Relaxed structures from a DFT study of these cases:
- tricarbonyl(trimethylenemethane)ruthenium adsorbed on a full inhibitor layer of bis(dimethylamino)dimethylsilane (bound by SiMe2(NMe2)2 → SiC4H12N* + C2H6N*; 1.1 per nm²) on bare TiN(100)
- the reaction [C2H6N]* + Ru(tmm)(CO)3 → [C2H6N]Ru(tmm)(CO)2* + CO (Ru(tmm)(CO)3 = tricarbonyl(trimethylenemethane)ruthenium) at a full inhibitor layer of bis(dimethylamino)dimethylsilane (bound by SiMe2(NMe2)2 → SiC4H12N* + C2H6N*; 1.1 per nm²) on bare TiN(100)
- the reaction Ru(tmm)(CO)3 → Ru(tmm)(CO)2* + CO* (Ru(tmm)(CO)3 = tricarbonyl(trimethylenemethane)ruthenium) at a full inhibitor layer of bis(dimethylamino)dimethylsilane (bound by SiMe2(NMe2)2 → SiC4H12N* + C2H6N*; 1.1 per nm²) on bare TiN(100)
- tricarbonyl(trimethylenemethane)ruthenium adsorbed on a full inhibitor layer of bis(dimethylamino)dimethylsilane (bound by SiMe2(NMe2)2 → SiC4H12N* + C2H6N*; 1.1 per nm²), less one molecule per cell, on bare TiN(100)

They can include metastable forms and reference structures, such as a clean host or a free molecule. Learned potentials proposed many of the starting structures, and made any amorphous part.

A slab (C13H24N82O3RuSiTi80), relaxed in r2SCAN+rVV10 with the first 80 atoms held:
204
Lattice="13.3585 0 0 0 13.3585 0 0 0 25" pbc="T T F"
N 0 0 6
N 6.679 0 6
Ti 4.676 0.668 6
Ti 11.355 0.668 6
N 2.672 1.336 6
N 9.351 1.336 6
Ti 0.668 2.004 6
Ti 7.347 2.004 6
N 5.343 2.672 6
N 12.023 2.672 6
Ti 3.34 3.34 6
Ti 10.019 3.34 6
N 1.336 4.008 6
N 8.015 4.008 6
Ti 6.011 4.676 6
Ti 12.691 4.676 6
N 4.008 5.343 6
N 10.687 5.343 6
Ti 2.004 6.011 6
Ti 8.683 6.011 6
N 0 6.679 6
N 6.679 6.679 6
Ti 4.676 7.347 6
Ti 11.355 7.347 6
N 2.672 8.015 6
N 9.351 8.015 6
Ti 0.668 8.683 6
Ti 7.347 8.683 6
N 5.343 9.351 6
N 12.023 9.351 6
Ti 3.34 10.019 6
Ti 10.019 10.019 6
N 1.336 10.687 6
N 8.015 10.687 6
Ti 6.011 11.355 6
Ti 12.691 11.355 6
N 4.008 12.023 6
N 10.687 12.023 6
Ti 2.004 12.691 6
Ti 8.683 12.691 6
Ti 0 0 8.112
Ti 6.679 0 8.112
N 4.676 0.668 8.112
N 11.355 0.668 8.112
Ti 2.672 1.336 8.112
Ti 9.351 1.336 8.112
N 0.668 2.004 8.112
N 7.347 2.004 8.112
Ti 5.343 2.672 8.112
Ti 12.023 2.672 8.112
N 3.34 3.34 8.112
N 10.019 3.34 8.112
Ti 1.336 4.008 8.112
Ti 8.015 4.008 8.112
N 6.011 4.676 8.112
N 12.691 4.676 8.112
Ti 4.008 5.343 8.112
Ti 10.687 5.343 8.112
N 2.004 6.011 8.112
N 8.683 6.011 8.112
Ti 0 6.679 8.112
Ti 6.679 6.679 8.112
N 4.676 7.347 8.112
N 11.355 7.347 8.112
Ti 2.672 8.015 8.112
Ti 9.351 8.015 8.112
N 0.668 8.683 8.112
N 7.347 8.683 8.112
Ti 5.343 9.351 8.112
Ti 12.023 9.351 8.112
N 3.34 10.019 8.112
N 10.019 10.019 8.112
Ti 1.336 10.687 8.112
Ti 8.015 10.687 8.112
N 6.011 11.355 8.112
N 12.691 11.355 8.112
Ti 4.008 12.023 8.112
Ti 10.687 12.023 8.112
N 2.004 12.691 8.112
N 8.683 12.691 8.112
N 0 0.002 10.236
Ti 4.696 0.663 10.242
Ti 11.357 0.674 10.206
N 2.672 1.332 10.249
N 9.356 1.342 10.236
Ti 0.658 2.03 10.239
Ti 7.342 1.991 10.228
N 5.341 2.671 10.24
Ti 3.326 3.331 10.224
Ti 10.047 3.358 10.233
N 1.338 4.011 10.228
N 8.022 4.008 10.242
Ti 6.005 4.67 10.225
Ti 12.683 4.669 10.236
N 10.685 5.347 10.233
N 4.002 5.35 10.241
Ti 1.986 5.992 10.225
Ti 8.704 6.012 10.219
N 6.681 6.677 10.238
Ti 11.361 7.321 10.231
Ti 4.678 7.376 10.204
N 2.668 8.013 10.238
N 9.345 8.016 10.245
Ti 0.665 8.686 10.217
Ti 7.308 8.696 10.217
N 12.021 9.346 10.238
Ti 3.377 10.018 10.226
Ti 10.021 10.011 10.217
N 1.342 10.685 10.235
N 8.014 10.683 10.239
Ti 6.001 11.35 10.243
Ti 12.687 11.354 10.206
N 4.01 12.027 10.24
N 10.682 12.023 10.235
Ti 2.012 12.69 10.228
Ti 8.661 12.694 10.234
N 6.68 13.352 10.243
N 12.022 2.675 10.266
N 0.001 6.676 10.255
N 5.343 9.353 10.258
Ti 2.584 1.366 12.24
Ti 9.366 1.357 12.223
Ti 5.361 2.765 12.239
Ti 8.029 4.014 12.229
Ti 3.99 5.349 12.228
Ti 6.676 6.665 12.226
Ti 2.678 8.024 12.23
Ti 9.353 8.008 12.231
Ti 12.016 9.358 12.231
Ti 1.306 10.681 12.222
Ti 8.017 10.667 12.227
Ti 3.971 11.935 12.244
Ti 10.678 12.021 12.224
Ti 13.357 13.339 12.225
N 11.353 0.652 12.349
Ti 1.339 4.016 12.344
N 12.689 4.686 12.295
N 2.018 6.037 12.333
Ti 0.015 6.728 12.292
N 4.666 7.325 12.319
N 11.349 7.372 12.35
N 6.014 11.354 12.347
Ti 6.805 13.345 12.32
N 0.668 1.987 12.384
N 7.353 2.014 12.363
Ti 12.028 2.625 12.365
N 3.353 3.337 12.352
N 10.01 3.333 12.369
N 6.012 4.683 12.396
Ti 10.681 5.34 12.355
N 8.668 6.02 12.357
N 0.664 8.691 12.379
N 7.351 8.677 12.36
N 3.332 10.018 12.365
N 10.018 10.013 12.383
N 12.685 11.352 12.377
N 1.997 12.688 12.378
N 8.707 12.682 12.395
Ti 5.355 9.321 12.565
N 4.663 0.673 12.663
Si 4.907 0.543 14.39
H 12.107 1.73 14.388
Ru 12.768 4.852 14.443
N 5.263 9.117 14.522
N 6.619 0.056 14.629
C 1.436 4.396 14.57
C 10.778 5.424 14.636
H 3.16 9.04 14.662
H 3.904 11.572 14.712
C 11.98 2.722 14.849
H 5.152 3.031 14.842
H 6.197 11.342 14.849
H 7.361 2.032 14.868
H 7.331 9.15 14.922
H 7.905 11.801 15.038
H 8.563 0.745 15.057
H 10.925 2.869 15.097
C 13.236 6.551 15.052
H 2.776 12.879 15.136
H 3.555 2.433 15.247
H 3.989 7.537 15.153
C 4.052 8.641 15.158
C 6.869 12.1 15.245
C 3.826 12.577 15.153
C 7.523 1.031 15.26
C 4.616 2.167 15.255
C 6.404 8.754 15.337
O 2.283 4.556 15.366
H 6.522 7.658 15.417
O 10.052 5.706 15.513
O 0.136 7.531 15.616
H 0.478 0.965 15.889
C 12.872 2.848 16.028
H 3.995 8.955 16.21
H 4.121 12.446 16.199
H 7.391 1.045 16.348
H 4.928 2.091 16.302
H 6.754 12.148 16.335
C 0.431 1.93 16.388
H 6.297 9.131 16.365
C 12.775 4.242 16.503
H 11.81 4.505 16.935
H 0.244 4.583 17.122
H 1.145 2.126 17.179
